Relaxed structures: Im-3m Li(110) on P4132 Mo3Al2C(100)

16 cells of Li(110) on 3 of Mo3Al2C(100), with [1-10] along [011]; the film is strained by +4.5% and −1.5% in the plane and −2.4% along its normal. The learned potential PET-MAD placed the film on the substrate, for up to three pairs of terminations. DFT then relaxed up to 6 Å on each side of the interface, with the rest of the substrate held and the rest of the film rigid, and the same atoms of each slab alone.

The interface (Al42C21Li80Mo63), relaxed in r2SCAN+rVV10:
206
Lattice="6.8465 6.8465 0 -13.6929 6.8465 0 0 0 35.84" pbc="T T F"
Al -1.154 1.255 7.039
Al -8 8.102 7.039
Al -1.154 8.102 7.039
Mo -3.599 2.55 7.075
Mo -10.446 9.397 7.075
Mo -3.599 9.397 7.075
C -2.531 4.152 7.375
C -9.377 10.998 7.375
C -2.531 10.998 7.375
Al -6.25 3.223 7.633
Al 0.597 3.223 7.633
Al -6.25 10.07 7.633
Mo -12.324 7.345 7.761
Mo -5.477 7.345 7.761
Mo 1.369 7.345 7.761
Mo -7.982 5.453 7.991
Mo -1.136 5.453 7.991
Mo -7.982 12.3 7.991
Mo -4.137 4.857 8.58
Mo 2.709 4.857 8.58
Mo -4.137 11.704 8.58
Al -9.807 7.337 8.69
Al -2.96 7.337 8.69
Al 3.886 7.337 8.69
C -6.007 5.828 8.919
C 0.84 5.828 8.919
C -6.007 12.675 8.919
Mo -1.988 3.079 9.225
Mo -8.834 9.926 9.225
Mo -1.988 9.926 9.225
Al 2.159 2.248 9.542
Al -4.688 9.094 9.542
Al 2.159 9.094 9.542
Mo -0.325 0.754 9.703
Mo -7.172 7.6 9.703
Mo -0.325 7.6 9.703
Mo -6.53 4.384 10.287
Mo 0.316 4.384 10.287
Mo -6.53 11.23 10.287
Al -9.04 5.633 10.428
Al -2.194 5.634 10.428
Al 4.653 5.634 10.428
C -0.753 2.552 10.797
Mo -11.668 6.55 10.817
Mo -4.821 6.55 10.817
Mo 2.025 6.55 10.817
C -7.599 9.398 10.797
C -0.753 9.398 10.797
Al -3.876 3.92 11.222
Al 2.97 3.92 11.222
Al -3.876 10.767 11.222
Mo -2.542 1.396 11.391
Mo -9.388 8.243 11.391
Mo -2.542 8.243 11.391
Mo 0.875 2.062 12.004
Mo -5.972 8.909 12.004
Mo 0.875 8.909 12.004
Al -7.304 6.389 12.122
Al -0.457 6.389 12.122
Al 6.389 6.389 12.122
Mo -1.38 3.755 12.521
C -11.125 7.702 12.521
C -4.279 7.702 12.521
C 2.567 7.702 12.521
Mo -8.226 10.602 12.521
Mo -1.38 10.602 12.521
Al -5.602 4.689 12.924
Al 1.247 4.689 12.925
Al -5.6 11.534 12.924
Mo -9.939 5.996 13.061
Mo -3.085 6.015 13.051
Mo 3.76 5.998 13.055
Mo -3.752 2.587 13.706
Mo -10.596 9.44 13.715
Mo -3.744 9.445 13.712
Al -1.229 1.251 13.847
Al -1.226 8.103 13.85
Al -8.078 8.098 13.855
C -2.577 4.3 14.222
Mo -12.299 7.147 14.228
Mo 1.398 7.143 14.231
Mo -5.451 7.15 14.232
C -9.402 11.131 14.24
C -2.554 11.13 14.246
Al 0.489 2.93 14.612
Al -6.362 9.787 14.618
Al 0.492 9.783 14.616
Mo -7.693 5.486 14.775
Mo -0.864 5.486 14.775
Mo -7.688 12.329 14.773
Mo -4.315 4.814 15.399
Mo 2.557 4.808 15.415
Mo -4.296 11.663 15.408
Al -9.793 7.321 15.54
Al -2.941 7.321 15.527
Al 3.909 7.322 15.528
Mo -2.058 3.135 15.93
C -6.077 5.963 16.018
C 0.774 5.954 16.007
Mo -8.904 9.977 15.995
Mo -2.048 9.99 16.012
C -6.056 12.812 16.011
Al 2.153 2.211 16.383
Al -4.671 9.077 16.352
Al 2.199 9.079 16.358
Mo -0.265 0.952 16.483
Mo -7.068 7.835 16.483
Mo -0.218 7.838 16.473
Mo -6.602 4.064 17.003
Mo 0.24 4.073 16.984
Mo -6.614 10.932 17.017
Al 4.768 5.695 17.336
Al -8.874 5.743 17.373
Al -2.015 5.737 17.359
Mo -11.579 6.614 17.438
Mo -4.729 6.636 17.402
Mo 2.117 6.655 17.38
C -0.951 2.516 17.726
C -7.717 9.323 17.822
C -0.869 9.3 17.826
Mo -2.666 1.47 18.046
Mo -2.687 8.342 17.988
Mo -9.519 8.36 18.005
Al -3.967 4.026 18.072
Al 2.817 4.032 18.079
Al -3.956 10.862 18.073
Li 0.788 2.054 18.816
Li -5.759 8.947 18.78
Li 1.058 8.942 18.759
Li 6.428 6.614 19.151
Li -7.353 7.071 19.234
Li -0.554 7.205 19.235
Li -1.436 3.699 19.311
Li -1.494 10.597 19.284
Li -8.278 10.513 19.392
Li 0.924 5.14 19.616
Li -5.842 5.023 19.665
Li -3.107 6.038 19.796
Li 3.632 6.114 19.841
Li -5.659 11.661 19.768
Li -10.039 6.249 19.855
Li -10.863 9.428 20.262
Li -4.021 2.738 20.656
Li -3.462 8.827 20.755
Li -1.657 0.916 21.618
Li -12.277 7.417 21.63
Li 1.735 7.051 21.786
Li -9.093 8.235 21.763
Li -6.3 8.774 21.819
Li -0.457 9.548 21.753
Li -7.647 5.666 21.98
Li -1.305 6.665 21.991
Li -3.739 11.454 22.025
Li 0.916 3.783 22.084
Li -1.927 3.893 22.056
Li 3.952 4.442 22.087
Li -4.588 6.057 22.076
Li -6.948 11.669 22.101
Li -3.572 1.81 24.316
Li -0.577 2.238 24.316
Li 2.418 2.666 24.316
Li -6.14 4.378 24.316
Li -3.144 4.806 24.316
Li -0.149 5.233 24.316
Li 2.846 5.661 24.316
Li 5.841 6.089 24.316
Li -11.703 6.517 24.316
Li -8.707 6.945 24.316
Li -5.712 7.373 24.316
Li -2.717 7.801 24.316
Li 0.279 8.229 24.316
Li -8.279 9.94 24.316
Li -5.284 10.368 24.316
Li -2.289 10.796 24.316
Li 0.705 0.955 26.687
Li -4.857 3.095 26.687
Li -1.862 3.523 26.687
Li 1.133 3.95 26.687
Li 4.129 4.378 26.687
Li -10.42 5.234 26.687
Li -7.425 5.662 26.687
Li -4.429 6.09 26.687
Li -1.434 6.518 26.687
Li 1.561 6.946 26.687
Li 4.557 7.374 26.687
Li -9.992 8.229 26.687
Li -6.997 8.657 26.687
Li -4.001 9.085 26.687
Li -1.006 9.513 26.687
Li -6.569 11.653 26.687
Li -3.573 1.817 29.009
Li -0.578 2.245 29.009
Li 2.417 2.673 29.009
Li -6.141 4.384 29.009
Li -3.145 4.812 29.009
Li -0.15 5.24 29.009
Li 2.845 5.668 29.009
Li 5.841 6.096 29.009
Li -11.703 6.524 29.009
Li -8.708 6.952 29.009
Li -5.713 7.38 29.009
Li -2.717 7.808 29.009
Li 0.278 8.236 29.009
Li -8.28 9.947 29.009
Li -5.285 10.375 29.009
Li -2.289 10.803 29.009

The strained slab of Im-3m Li(110) alone (Li80), relaxed in r2SCAN+rVV10:
80
Lattice="6.8465 6.8465 0 -13.6929 6.8465 0 0 0 22.4" pbc="T T F"
Li -0.861 1.472 6.51
Li -6.424 3.612 6.51
Li -3.429 4.04 6.51
Li -0.433 4.468 6.51
Li 2.562 4.895 6.51
Li -8.991 6.179 6.51
Li -5.996 6.607 6.51
Li -3.001 7.035 6.51
Li -0.005 7.463 6.51
Li 2.99 7.891 6.51
Li -11.559 8.746 6.51
Li -8.563 9.174 6.51
Li -5.568 9.602 6.51
Li -2.573 10.03 6.51
Li -8.136 12.17 6.51
Li -5.14 12.598 6.51
Li -2.144 2.751 8.83
Li 0.851 3.178 8.83
Li -7.707 4.89 8.83
Li -4.712 5.318 8.83
Li -1.716 5.746 8.83
Li 1.279 6.174 8.83
Li 4.274 6.602 8.83
Li -13.27 7.029 8.83
Li -10.274 7.457 8.83
Li -7.279 7.885 8.83
Li -4.284 8.313 8.83
Li -1.288 8.741 8.83
Li 1.707 9.169 8.83
Li -9.846 10.453 8.83
Li -6.851 10.881 8.83
Li -3.856 11.309 8.83
Li -0.86 1.465 11.197
Li -6.423 3.604 11.197
Li -3.428 4.032 11.197
Li -0.432 4.46 11.197
Li 2.563 4.888 11.197
Li -8.99 6.172 11.197
Li -5.995 6.599 11.197
Li -3 7.027 11.197
Li -0.004 7.455 11.197
Li 2.991 7.883 11.197
Li -11.558 8.739 11.197
Li -8.562 9.167 11.197
Li -5.567 9.595 11.197
Li -2.572 10.023 11.197
Li -8.134 12.162 11.197
Li -5.139 12.59 11.197
Li -2.145 2.749 13.569
Li 0.85 3.177 13.569
Li -7.708 4.889 13.569
Li -4.712 5.316 13.569
Li -1.717 5.744 13.569
Li 1.278 6.172 13.569
Li 4.274 6.6 13.569
Li -13.27 7.028 13.569
Li -10.275 7.456 13.569
Li -7.28 7.884 13.569
Li -4.284 8.312 13.569
Li -1.289 8.74 13.569
Li 1.706 9.168 13.569
Li -9.847 10.451 13.569
Li -6.852 10.879 13.569
Li -3.857 11.307 13.569
Li -0.861 1.472 15.89
Li -6.424 3.611 15.89
Li -3.428 4.039 15.89
Li -0.433 4.467 15.89
Li 2.562 4.895 15.89
Li -8.991 6.178 15.89
Li -5.996 6.606 15.89
Li -3 7.034 15.89
Li -0.005 7.462 15.89
Li 2.99 7.89 15.89
Li -11.559 8.746 15.89
Li -8.563 9.174 15.89
Li -5.568 9.602 15.89
Li -2.572 10.03 15.89
Li -8.135 12.169 15.89
Li -5.14 12.597 15.89

The interface (Al42C21Li80Mo63), relaxed in r2SCAN+rVV10:
206
Lattice="6.8465 6.8465 0 -13.6929 6.8465 0 0 0 35.84" pbc="T T F"
Al -11.404 8.708 6.963
Al -4.558 8.708 6.963
Al 2.289 8.708 6.963
Mo -0.108 0.859 7.305
Mo -6.955 7.706 7.305
Mo -0.108 7.706 7.305
Al -9.042 5.839 7.653
Al -2.196 5.839 7.653
Al 4.65 5.839 7.653
Mo -6.599 4.286 7.798
Mo 0.248 4.286 7.798
Mo -6.599 11.133 7.798
C -0.898 2.663 8.065
C -7.745 9.51 8.065
C -0.898 9.51 8.065
Mo -11.708 6.47 8.446
Mo -4.861 6.47 8.446
Mo 1.985 6.47 8.446
Al -3.87 3.885 8.453
Al 2.976 3.885 8.453
Al -3.87 10.732 8.453
Mo -2.452 1.456 8.773
Mo -9.298 8.302 8.773
Mo -2.452 8.302 8.773
Mo 0.742 2.014 9.443
Mo -6.104 8.86 9.443
Mo 0.742 8.86 9.443
Al -7.345 6.327 9.543
Al -0.499 6.327 9.543
Al -7.345 13.174 9.543
Mo -1.381 3.733 9.923
C -11.126 7.78 9.887
C -4.279 7.78 9.887
C 2.567 7.78 9.887
Mo -8.227 10.579 9.923
Mo -1.381 10.579 9.923
Al -5.565 4.637 10.315
Al 1.282 4.637 10.315
Al -5.565 11.483 10.315
Mo -9.914 6.05 10.479
Mo -3.067 6.05 10.479
Mo 3.78 6.05 10.479
Mo -3.746 2.554 11.095
Mo -10.593 9.4 11.095
Mo -3.746 9.4 11.095
Al -1.242 1.244 11.247
Al -8.089 8.091 11.247
Al -1.242 8.091 11.247
C -2.588 4.28 11.604
C 4.258 4.28 11.604
Mo -12.309 7.167 11.626
Mo -5.462 7.167 11.626
Mo 1.384 7.167 11.626
C -2.588 11.127 11.604
Al 0.454 2.965 12.04
Al -6.392 9.811 12.04
Al 0.454 9.811 12.04
Mo -7.739 5.47 12.185
Mo -0.892 5.47 12.185
Mo -7.739 12.317 12.185
Mo -4.279 4.803 12.804
Mo 2.567 4.803 12.804
Mo -4.279 11.649 12.804
Al -9.812 7.304 12.929
Al -2.966 7.304 12.929
Al 3.881 7.304 12.929
C -5.995 5.991 13.35
C 0.844 5.991 13.343
C -5.991 12.837 13.346
Mo -2.054 3.115 13.382
Mo -8.907 9.96 13.381
Mo -2.069 9.957 13.377
Al -11.513 9.022 13.734
Al -4.674 9.019 13.733
Al 2.177 9.018 13.723
Mo -0.323 0.869 13.878
Mo -7.179 7.717 13.884
Mo -0.335 7.725 13.876
Mo -6.516 4.218 14.463
Mo 0.345 4.221 14.464
Mo -6.512 11.075 14.472
Al -9.046 5.617 14.667
Al -2.201 5.614 14.658
Al 4.648 5.614 14.663
Mo -11.702 6.558 15.048
Mo 1.997 6.559 15.025
C -0.823 2.512 15.072
Mo -4.862 6.554 15.05
C -7.687 9.365 15.075
C -0.859 9.367 15.069
Al -3.956 3.943 15.405
Al 2.895 3.945 15.425
Al -3.956 10.786 15.421
Mo -2.624 1.409 15.568
Mo -9.485 8.257 15.589
Mo -2.658 8.256 15.586
Mo 0.936 2.057 16.279
Mo -5.926 8.902 16.268
Mo 0.903 8.911 16.261
Al -7.356 6.381 16.402
Al -0.497 6.362 16.363
Al 6.341 6.386 16.381
Mo -1.416 3.76 16.634
Mo -8.269 10.608 16.652
Mo -1.43 10.607 16.656
C 2.65 7.756 16.807
C -11.022 7.749 16.87
C -4.199 7.747 16.869
Al -5.674 4.59 17.234
Mo -10.071 5.839 17.248
Mo -3.245 5.826 17.238
Al -5.676 11.434 17.241
Al 1.181 4.571 17.267
Mo 3.622 5.86 17.25
Mo -3.658 2.78 17.768
Mo -10.48 9.643 17.822
Mo -3.664 9.633 17.823
Al -1.229 1.324 18.119
Mo 1.344 7.08 18.142
Al -8.033 8.177 18.128
Al -1.202 8.179 18.063
Mo -12.357 7.079 18.183
Mo -5.476 7.068 18.224
C -2.501 4.36 18.392
C 4.339 4.38 18.425
C -2.527 11.211 18.435
Li -0.868 5.447 18.942
Li -7.762 5.508 18.995
Li -7.745 12.35 18.959
Li -6.126 9.694 19.139
Li 0.661 9.759 19.129
Li 0.796 2.787 19.228
Li -4.231 11.754 19.602
Li -4.117 4.792 19.658
Li 2.715 4.928 19.668
Li -3.103 7.369 19.773
Li -10.054 7.513 19.824
Li -1.882 3.24 19.909
Li 3.358 7.731 19.905
Li -8.645 10.107 19.924
Li -1.969 10.013 19.964
Li -0.186 7.554 20.518
Li -0.554 0.747 20.739
Li -7.323 7.751 21.201
Li -4.518 9.024 21.388
Li 1.755 9.375 21.747
Li -11.909 7.232 21.784
Li -6.507 11.372 21.817
Li -7.121 4.732 21.855
Li 0.568 3.396 21.974
Li -1.759 5.482 22.029
Li 4.36 5.916 22.034
Li -4.663 6.152 21.959
Li 1.471 6.203 22.009
Li -10.274 9.799 21.983
Li -3.218 11.729 22.126
Li -2.323 2.403 22.374
Li -1.601 8.694 22.368
Li -0.864 1.437 24.396
Li -6.427 3.576 24.396
Li -3.431 4.004 24.396
Li -0.436 4.432 24.396
Li 2.559 4.86 24.396
Li -8.994 6.144 24.396
Li -5.999 6.571 24.396
Li -3.003 6.999 24.396
Li -0.008 7.427 24.396
Li 2.987 7.855 24.396
Li -11.561 8.711 24.396
Li -8.566 9.139 24.396
Li -5.571 9.567 24.396
Li -2.576 9.995 24.396
Li -8.138 12.134 24.396
Li -5.143 12.562 24.396
Li -2.149 2.721 26.768
Li 0.847 3.149 26.768
Li -7.711 4.86 26.768
Li -4.716 5.288 26.768
Li -1.721 5.716 26.768
Li 1.275 6.144 26.768
Li 4.27 6.572 26.768
Li -13.274 7 26.768
Li -10.279 7.428 26.768
Li -7.283 7.856 26.768
Li -4.288 8.284 26.768
Li -1.293 8.712 26.768
Li 1.703 9.14 26.768
Li -9.851 10.423 26.768
Li -6.856 10.851 26.768
Li -3.86 11.279 26.768
Li -0.865 1.443 29.09
Li -6.427 3.583 29.09
Li -3.432 4.011 29.09
Li -0.437 4.439 29.09
Li 2.559 4.867 29.09
Li -8.995 6.15 29.09
Li -5.999 6.578 29.09
Li -3.004 7.006 29.09
Li -0.009 7.434 29.09
Li 2.987 7.862 29.09
Li -11.562 8.718 29.09
Li -8.567 9.146 29.09
Li -5.572 9.573 29.09
Li -2.576 10.002 29.09
Li -8.139 12.141 29.09
Li -5.144 12.569 29.09

The interface (Al42C21Li80Mo63), relaxed in r2SCAN+rVV10:
206
Lattice="6.8465 6.8465 0 -13.6929 6.8465 0 0 0 35.84" pbc="T T F"
C -2.516 4.23 7.01
C -9.363 11.076 7.01
C -2.516 11.076 7.01
Al 0.253 2.833 7.198
Mo -12.193 7.235 7.221
Mo -5.347 7.235 7.221
Mo 1.5 7.235 7.221
Al -6.594 9.68 7.198
Al 0.253 9.68 7.198
Mo -7.805 5.295 7.472
Mo -0.959 5.295 7.472
Mo -7.805 12.141 7.472
Mo -4.115 4.867 7.971
Mo 2.732 4.867 7.971
Al -9.664 7.405 8.034
Al -2.817 7.405 8.034
Al 4.029 7.405 8.034
Mo -4.115 11.713 7.971
C -5.99 5.922 8.501
C 0.856 5.922 8.501
C -5.99 12.769 8.501
Mo -2.055 3.133 8.771
Mo -8.902 9.979 8.771
Mo -2.056 9.979 8.771
Al 2.182 2.234 8.911
Al -4.665 9.081 8.911
Al 2.182 9.081 8.911
Mo -0.325 0.841 9.078
Mo -7.172 7.688 9.078
Mo -0.325 7.688 9.078
Mo -6.507 4.337 9.722
Mo 0.34 4.337 9.722
Mo -6.507 11.183 9.722
Al -9.043 5.667 9.865
Al -2.197 5.667 9.865
Al 4.65 5.667 9.865
C -0.783 2.545 10.3
Mo -11.657 6.544 10.251
Mo -4.811 6.544 10.251
Mo 2.036 6.544 10.251
C -7.63 9.392 10.3
C -0.783 9.392 10.3
Al -3.89 3.916 10.654
Al 2.956 3.916 10.654
Al -3.89 10.763 10.654
Mo -2.564 1.361 10.842
Mo -9.41 8.207 10.842
Mo -2.564 8.207 10.842
Mo 0.88 2.046 11.447
Mo -5.966 8.893 11.447
Mo 0.88 8.893 11.447
Al -7.3 6.389 11.574
Al -0.453 6.389 11.574
Al -7.3 13.235 11.574
Mo -1.38 3.761 11.954
C -11.127 7.689 11.975
C -4.281 7.689 11.975
C 2.566 7.689 11.975
Mo -8.226 10.608 11.954
Mo -1.38 10.608 11.954
Al -5.592 4.678 12.36
Al 1.254 4.678 12.36
Al -5.592 11.524 12.36
Mo -9.938 5.991 12.485
Mo -3.091 5.991 12.485
Mo 3.755 5.991 12.485
Mo -3.759 2.606 13.143
Mo -10.611 9.452 13.143
Mo -3.763 9.455 13.139
Al -1.236 1.27 13.271
Al -8.085 8.116 13.267
Al -1.236 8.115 13.267
C -2.554 4.294 13.699
C 4.289 4.298 13.691
Mo -12.265 7.174 13.736
Mo -5.417 7.175 13.731
Mo 1.431 7.168 13.732
C -2.556 11.148 13.691
Al 0.481 2.961 14.064
Al -6.37 9.81 14.056
Al 0.477 9.808 14.054
Mo -7.677 5.487 14.211
Mo -0.832 5.485 14.212
Mo -7.683 12.331 14.214
Mo -4.319 4.774 14.858
Mo 2.545 4.775 14.88
Mo -4.307 11.627 14.867
Al -9.79 7.317 14.978
Al -2.941 7.31 14.971
Al 3.91 7.31 14.981
Mo -2.009 3.123 15.409
C -6.046 5.98 15.446
C 0.802 5.969 15.449
Mo -8.858 9.965 15.389
Mo -2.006 9.965 15.382
C -6.043 12.821 15.446
Al 2.239 9.05 15.761
Al -11.451 9.061 15.787
Al -4.602 9.061 15.763
Mo -0.35 0.902 15.883
Mo -7.19 7.763 15.875
Mo -0.35 7.751 15.877
Mo -6.518 4.138 16.547
Mo -6.525 10.988 16.544
Mo 0.33 4.13 16.553
Al -9.007 5.613 16.705
Al -2.146 5.626 16.718
Al 4.673 5.607 16.725
Mo -11.634 6.65 16.945
Mo -4.777 6.647 16.933
Mo 2.064 6.648 16.935
C -0.905 2.513 17.162
C -7.767 9.396 17.159
C -0.929 9.38 17.152
Mo -2.58 8.23 17.547
Mo -2.581 1.384 17.566
Al -3.999 3.931 17.555
Al 2.807 3.929 17.638
Mo -9.399 8.227 17.558
Al -4.027 10.781 17.594
Mo -5.945 8.767 18.038
Mo 0.888 8.797 18.048
Mo 0.902 1.908 18.079
Al -7.156 6.371 18.385
Al -0.279 6.354 18.418
Al -7.18 13.205 18.41
Li -1.4 3.753 18.704
Li -8.238 10.591 18.793
Li -1.384 10.63 18.756
Li -9.769 5.963 19.335
Li -5.683 4.507 19.439
Li -2.866 5.925 19.416
Li 3.916 5.944 19.398
Li -5.744 11.29 19.538
Li 1.075 4.389 19.618
Li -3.759 9.401 19.85
Li -3.71 2.692 19.861
Li -10.552 9.326 19.902
Li 1.771 7.204 20.048
Li -5.063 7.146 20.11
Li -1.208 8.285 20.051
Li -1.092 1.378 20.213
Li -12.073 7.024 20.243
Li -7.833 8.195 20.172
Li -1.199 3.769 21.732
Li -6.961 5.856 21.715
Li -0.324 6.346 21.724
Li 0.539 9.572 21.669
Li -7.772 12.615 21.663
Li -5.858 9.62 21.881
Li 1.342 2.339 21.984
Li -3.935 4.671 22.041
Li -9.773 6.923 22.049
Li -2.525 10.747 21.951
Li 2.557 5.189 22.101
Li 3.384 8.226 22.143
Li -8.917 9.907 22.115
Li -3.131 7.615 22.165
Li 0.176 0.653 24.378
Li -5.387 2.792 24.378
Li -2.391 3.22 24.378
Li 0.604 3.648 24.378
Li 3.599 4.076 24.378
Li -7.954 5.359 24.378
Li -4.959 5.787 24.378
Li -1.963 6.215 24.378
Li 1.032 6.643 24.378
Li 4.027 7.071 24.378
Li -10.521 7.927 24.378
Li -7.526 8.355 24.378
Li -4.531 8.783 24.378
Li -1.536 9.211 24.378
Li -7.098 11.35 24.378
Li -4.103 11.778 24.378
Li -1.109 1.937 26.749
Li 1.887 2.365 26.749
Li -6.671 4.076 26.749
Li -3.676 4.504 26.749
Li -0.681 4.932 26.749
Li 2.314 5.36 26.749
Li 5.31 5.788 26.749
Li -12.234 6.216 26.749
Li -9.239 6.644 26.749
Li -6.244 7.072 26.749
Li -3.248 7.5 26.749
Li -0.253 7.928 26.749
Li 2.742 8.356 26.749
Li -8.811 9.639 26.749
Li -5.816 10.067 26.749
Li -2.82 10.495 26.749
Li 0.175 0.659 29.071
Li -5.387 2.799 29.071
Li -2.392 3.227 29.071
Li 0.603 3.655 29.071
Li 3.599 4.083 29.071
Li -7.955 5.366 29.071
Li -4.96 5.794 29.071
Li -1.964 6.222 29.071
Li 1.031 6.65 29.071
Li 4.026 7.078 29.071
Li -10.522 7.934 29.071
Li -7.527 8.362 29.071
Li -4.532 8.79 29.071
Li -1.536 9.217 29.071
Li -7.099 11.357 29.071
Li -4.104 11.785 29.071
